Relaxed structures: Cu(001) on NbN(001) (rock salt structure)

The metal film is strained to fit the substrate, and the learned potential PET-MAD placed it. DFT then relaxed the substrate's upper half and the film's two nearest planes, with the rest of the film rigid.

The substrate's slab alone (20 N and 20 Nb atoms), relaxed in r2SCAN+rVV10:
40
Lattice="3.1134 6.2269 0 -6.2269 3.1134 0 0 0 25.7662" pbc="T T F"
N -1.573 1.564 5.5
N -4.687 4.677 5.5
N -1.573 4.677 5.5
N 1.54 4.677 5.5
N -1.573 7.791 5.5
Nb -3.132 3.12 5.794
Nb -0.018 3.12 5.794
Nb -3.132 6.233 5.794
Nb -0.018 6.233 5.794
Nb 3.095 6.233 5.794
N 0 0 7.846
Nb -1.557 1.557 7.847
N -3.114 3.114 7.846
N 0 3.114 7.846
Nb -4.67 4.67 7.847
Nb -1.557 4.67 7.847
Nb 1.557 4.67 7.847
N -3.114 6.227 7.846
N 0 6.227 7.846
Nb -1.557 7.784 7.847
N -1.469 1.583 10.04
N -4.651 4.571 10.04
N 1.514 4.764 10.041
N -1.662 7.751 10.038
N -1.567 4.668 10.095
Nb 3.104 6.22 10.141
Nb -3.117 2.998 10.197
Nb 0.103 3.117 10.2
Nb -3.237 6.222 10.196
Nb -0.016 6.338 10.197
Nb -1.646 1.603 12.144
Nb 1.518 4.589 12.147
Nb -4.637 4.748 12.144
Nb -1.49 7.742 12.14
Nb -1.565 4.671 12.152
N -0.007 0.007 12.271
N -0.051 3.084 12.489
N -3.162 3.151 12.491
N 0.032 6.185 12.482
N -3.078 6.264 12.488

The substrate's slab alone (20 N and 20 Nb atoms), relaxed in r2SCAN+rVV10:
40
Lattice="3.1134 6.2269 0 -6.2269 3.1134 0 0 0 25.7662" pbc="T T F"
N -1.573 1.564 5.5
N -4.687 4.677 5.5
N -1.573 4.677 5.5
N 1.54 4.677 5.5
N -1.573 7.791 5.5
Nb -3.132 3.12 5.794
Nb -0.018 3.12 5.794
Nb -3.132 6.233 5.794
Nb -0.018 6.233 5.794
Nb 3.095 6.233 5.794
N 0 0 7.846
Nb -1.557 1.557 7.847
N -3.114 3.114 7.846
N 0 3.114 7.846
Nb -4.67 4.67 7.847
Nb -1.557 4.67 7.847
Nb 1.557 4.67 7.847
N -3.114 6.227 7.846
N 0 6.227 7.846
Nb -1.557 7.784 7.847
N -1.584 1.559 10.05
N -4.698 4.672 10.05
N -1.584 4.672 10.05
N 1.529 4.672 10.05
N -1.584 7.786 10.05
Nb -3.142 3.114 10.191
Nb -0.028 3.114 10.191
Nb -3.142 6.228 10.191
Nb -0.028 6.228 10.191
Nb 3.085 6.228 10.191
Nb -1.56 1.552 12.154
Nb -4.674 4.666 12.153
Nb -1.56 4.666 12.154
Nb 1.553 4.666 12.153
Nb -1.56 7.779 12.154
N -3.117 3.111 12.476
N -0.004 3.111 12.476
N -3.117 6.224 12.476
N -0.004 6.224 12.476
N 3.11 6.224 12.476

The strained film alone (32 Cu atoms), relaxed in r2SCAN+rVV10:
32
Lattice="3.1134 6.2269 0 -6.2269 3.1134 0 0 0 25.7662" pbc="T T F"
Cu -2.478 1.625 14.529
Cu -0.143 2.403 14.529
Cu -5.591 3.182 14.529
Cu -3.256 3.96 14.529
Cu -0.921 4.739 14.529
Cu 1.414 5.517 14.529
Cu -4.034 6.295 14.529
Cu -1.699 7.074 14.529
Cu -0.92 0.847 16.322
Cu -4.034 2.403 16.322
Cu -1.699 3.182 16.322
Cu 0.636 3.96 16.322
Cu -4.812 4.738 16.322
Cu -2.477 5.517 16.322
Cu -0.142 6.295 16.322
Cu -3.255 7.852 16.322
Cu -2.477 1.626 18.178
Cu -0.142 2.404 18.178
Cu -5.591 3.182 18.178
Cu -3.256 3.961 18.178
Cu -0.921 4.739 18.178
Cu 1.414 5.517 18.178
Cu -4.034 6.296 18.178
Cu -1.699 7.074 18.178
Cu -0.921 0.847 19.959
Cu -4.034 2.404 19.959
Cu -1.699 3.182 19.959
Cu 0.636 3.961 19.959
Cu -4.812 4.739 19.959
Cu -2.477 5.517 19.959
Cu -0.142 6.296 19.959
Cu -3.256 7.853 19.959
